Relaxed structures: Pm-3n V3Ge(100) on Fm-3m TiN(100)

2 cells of V3Ge(100) on 5 of TiN(100), with [01-1] along [01-3]; the film is strained by +0.1% and +0.1% in the plane and +0.1% along its normal. The learned potential PET-MAD placed the film on the substrate, for up to three pairs of terminations. DFT then relaxed up to 6 Å on each side of the interface, with the rest of the substrate held and the rest of the film rigid, and the same atoms of each slab alone.

The interface (10 Ge, 30 N, 30 Ti and 30 V atoms), relaxed in r2SCAN+rVV10:
100
Lattice="2.9929 5.9858 0 -5.9858 2.9929 0 0 0 36" pbc="T T F"
N -5.984 2.993 6.574
N -2.991 2.993 6.574
N 0.001 2.993 6.574
N -2.991 5.985 6.574
N 0.001 5.985 6.574
Ti -1.496 1.494 6.756
Ti -4.489 4.487 6.756
Ti -1.496 4.487 6.756
Ti 1.497 4.487 6.756
Ti -1.496 7.48 6.756
N -1.497 1.495 8.737
N -4.49 4.488 8.737
N -1.497 4.488 8.737
N 1.496 4.488 8.737
N -1.497 7.481 8.737
Ti -2.995 2.991 8.757
Ti -0.002 2.991 8.757
Ti -2.995 5.984 8.757
Ti -0.002 5.984 8.757
Ti 2.991 5.984 8.757
Ti -1.499 1.496 10.837
Ti -4.492 4.489 10.837
Ti -1.499 4.489 10.837
Ti 1.494 4.489 10.837
Ti -1.499 7.482 10.837
N -2.993 2.992 10.867
N 0 2.992 10.867
N -2.993 5.984 10.867
N 0 5.985 10.867
N 2.992 5.984 10.867
N -1.498 1.496 12.93
Ti -3 2.999 12.965
Ti 0.003 2.99 12.966
N -4.489 4.491 12.971
N -1.501 4.492 12.956
N 1.498 4.486 12.957
Ti -2.994 5.985 12.956
Ti -0.006 5.987 12.966
N -1.5 7.48 12.971
Ti -2.989 8.972 12.965
Ti -1.497 1.496 15.014
N -5.978 2.989 15.071
N -3.003 2.997 15.071
N 0.001 2.995 15.083
Ti -4.487 4.505 15.107
Ti -1.495 4.492 15.098
Ti 1.493 4.487 15.098
N -2.994 5.986 15.124
N -0.003 5.984 15.083
Ti -1.502 7.467 15.108
Ti -0.013 0.036 17.113
N -1.497 1.497 17.053
Ti -2.981 2.958 17.113
N -1.498 4.481 17.123
N 1.496 4.499 17.123
Ti -0.004 2.916 17.164
Ti 0.003 6.063 17.163
N -4.516 4.466 17.3
Ti -2.994 5.986 17.311
N -1.472 7.506 17.3
V -1.577 4.174 19.021
V 1.577 4.807 19.021
V -4.674 4.108 19.428
V -1.313 7.864 19.425
Ge -1.497 1.498 19.985
Ge -2.993 5.987 20.138
V 0.353 3.242 20.323
V -0.353 5.738 20.323
V -2.235 3.738 21.244
V 2.236 5.243 21.244
Ge -4.489 2.994 22.338
V -0.4 1.847 22.442
V 0.401 7.133 22.442
Ge 0 4.49 22.539
V -4.113 5.607 22.465
V -1.873 6.366 22.465
V -2.282 3.73 23.587
V 2.282 5.25 23.587
Ge -1.496 1.498 24.815
V 0.375 3.368 24.815
V -4.863 4.116 24.815
V -0.373 5.613 24.815
Ge -2.992 5.987 24.815
V -1.122 7.857 24.815
V -2.246 3.743 26.007
V 2.244 5.239 26.007
Ge -4.491 2.993 27.096
Ge -0.002 4.49 27.096
V -0.371 1.873 27.166
V -4.12 5.612 27.16
V -1.867 6.362 27.166
V 0.369 7.108 27.16
V -2.248 3.747 28.457
V 2.241 5.243 28.457
V 0.319 3.509 29.427
V -4.824 3.98 29.424
V -0.335 5.476 29.424
V -1.177 7.998 29.427
Ge -1.503 1.501 29.495
Ge -2.999 5.99 29.495

The strained slab of Pm-3n V3Ge(100) alone (10 Ge and 30 V atoms), relaxed in r2SCAN+rVV10:
40
Lattice="2.9929 5.9858 0 -5.9858 2.9929 0 0 0 24" pbc="T T F"
V -1.489 3.993 6.709
V 1.493 4.987 6.709
Ge -1.494 1.497 7.71
Ge -2.991 5.987 7.71
V -4.824 4.005 7.908
V -1.157 7.969 7.908
V 0.392 3.32 8.031
V -0.388 5.661 8.031
V -2.271 3.733 8.892
V 2.276 5.248 8.893
V -0.383 1.859 10.184
V -4.097 5.609 10.184
V -1.885 6.364 10.184
V 0.387 7.121 10.184
Ge -4.487 2.994 10.253
Ge 0.002 4.49 10.273
V -2.239 3.743 11.376
V 2.244 5.237 11.376
Ge -1.493 1.498 12.56
V 0.377 3.368 12.56
V -4.86 4.116 12.56
V -0.371 5.613 12.56
Ge -2.99 5.987 12.56
V -1.119 7.857 12.56
V -2.243 3.743 13.752
V 2.246 5.239 13.752
Ge -4.489 2.993 14.842
Ge 0.001 4.49 14.842
V -0.368 1.873 14.912
V -4.118 5.612 14.905
V -1.865 6.362 14.912
V 0.371 7.108 14.905
V -2.246 3.747 16.202
V 2.244 5.243 16.202
Ge -1.5 1.501 17.241
V 0.322 3.509 17.173
V -4.821 3.98 17.169
V -0.332 5.476 17.169
Ge -2.997 5.99 17.241
V -1.174 7.998 17.173

The interface (10 Ge, 30 N, 30 Ti and 30 V atoms), relaxed in r2SCAN+rVV10:
100
Lattice="2.9929 5.9858 0 -5.9858 2.9929 0 0 0 38.4" pbc="T T F"
N -5.984 2.993 7.553
N -2.991 2.993 7.553
N 0.001 2.993 7.553
N -2.991 5.985 7.553
N 0.001 5.985 7.553
Ti -1.496 1.494 7.736
Ti -4.489 4.487 7.736
Ti -1.496 4.487 7.736
Ti 1.497 4.487 7.736
Ti -1.496 7.48 7.736
N -1.497 1.495 9.716
Ti -2.995 2.991 9.737
Ti -0.002 2.991 9.737
N -4.49 4.488 9.716
N -1.497 4.488 9.716
N 1.496 4.488 9.716
Ti -2.995 5.984 9.737
Ti -0.002 5.984 9.737
Ti 2.991 5.984 9.737
N -1.497 7.481 9.716
Ti -1.499 1.496 11.817
N -2.993 2.992 11.846
N 0 2.992 11.846
Ti -4.492 4.489 11.817
Ti -1.499 4.489 11.817
Ti 1.494 4.489 11.817
N -2.993 5.984 11.846
N 0 5.985 11.846
N 2.992 5.984 11.846
Ti -1.499 7.482 11.817
N -1.497 1.492 13.95
Ti -0.003 2.994 13.947
N -4.498 4.488 13.909
N -1.496 4.492 13.913
Ti -2.994 5.988 13.943
Ti 2.985 5.986 13.934
Ti -2.998 2.988 13.952
N 1.496 4.492 13.954
Ti 0.002 5.99 13.953
N -1.502 7.484 13.954
N -2.999 2.984 16.046
Ti -4.506 4.488 16
Ti -1.488 4.49 16.008
Ti -1.501 1.492 16.102
N -0.004 2.997 16.068
Ti 1.509 4.488 16.113
N -2.994 5.994 16.056
N 0.001 5.99 16.086
N 2.975 5.983 16.107
Ti -1.518 7.492 16.124
N -4.513 4.49 18.012
Ti 0.007 2.991 18.134
Ti -3.028 3.077 18.079
N -1.501 4.491 18.064
Ti -2.96 5.905 18.12
N 1.551 4.45 18.229
Ti -0.026 5.932 18.189
N -1.509 7.484 18.218
Ti -0.022 0.062 18.338
N -1.558 1.543 18.255
V -1.556 7.515 20.217
V -1.952 2.017 20.256
V 1.96 3.974 20.257
Ge -4.27 4.133 20.513
V -0.114 3.039 20.8
Ge 0.145 5.661 20.753
V -0.487 0.37 21.502
V -2.079 4.843 21.472
Ge -2.761 7.113 22.685
V -3.899 3.022 22.82
V -4.62 5.215 22.822
Ge -1.317 2.614 22.913
V 0.607 4.501 22.903
V -0.18 6.753 22.906
V -2.018 4.9 23.946
V -0.517 0.368 23.979
V -3.894 6.735 25.148
V -1.653 7.508 25.148
V -2.413 2.26 25.18
V -0.134 3.004 25.201
Ge -4.266 4.128 25.186
Ge 0.218 5.624 25.218
V -0.531 0.386 26.343
V -2.027 4.876 26.343
Ge -1.279 2.63 27.468
V -3.897 2.999 27.544
V 0.592 4.495 27.544
V -4.647 5.254 27.543
V -0.158 6.75 27.543
Ge -2.775 7.12 27.468
V -0.532 0.388 28.822
V -2.029 4.878 28.822
V -2.358 2.272 29.789
V -0.205 2.99 29.793
V -3.854 6.762 29.789
V -1.702 7.479 29.793
Ge -4.274 4.128 30.004
Ge 0.215 5.624 30.004
V -0.533 0.388 30.943
V -2.03 4.878 30.943

The strained slab of Pm-3n V3Ge(100) alone (10 Ge and 30 V atoms), relaxed in r2SCAN+rVV10:
40
Lattice="2.9929 5.9858 0 -5.9858 2.9929 0 0 0 24" pbc="T T F"
Ge -4.314 4.162 6.701
Ge 0.175 5.658 6.701
V -2.418 2.299 6.906
V -0.224 3.031 6.906
V -3.786 6.832 6.863
V -1.849 7.477 6.863
V -0.586 0.46 7.767
V -2.057 4.871 7.768
V -3.945 3.043 9.092
V 0.551 4.541 9.092
V -4.683 5.28 9.092
V -0.201 6.775 9.092
Ge -1.321 2.665 9.171
Ge -2.818 7.155 9.189
V -0.577 0.431 10.285
V -2.066 4.899 10.285
V -2.451 2.289 11.458
V -0.192 3.042 11.458
Ge -4.314 4.162 11.456
Ge 0.175 5.658 11.455
V -3.949 6.778 11.459
V -1.687 7.531 11.46
V -0.573 0.421 12.626
V -2.07 4.91 12.626
Ge -1.322 2.665 13.751
V -3.94 3.034 13.826
V 0.55 4.53 13.826
V -4.69 5.289 13.826
V -0.201 6.785 13.826
Ge -2.818 7.154 13.751
V -0.575 0.423 15.105
V -2.072 4.912 15.105
V -2.4 2.307 16.071
V -0.248 3.025 16.076
V -3.897 6.796 16.071
V -1.744 7.514 16.076
Ge -4.317 4.162 16.287
Ge 0.173 5.659 16.287
V -0.576 0.423 17.226
V -2.072 4.912 17.226
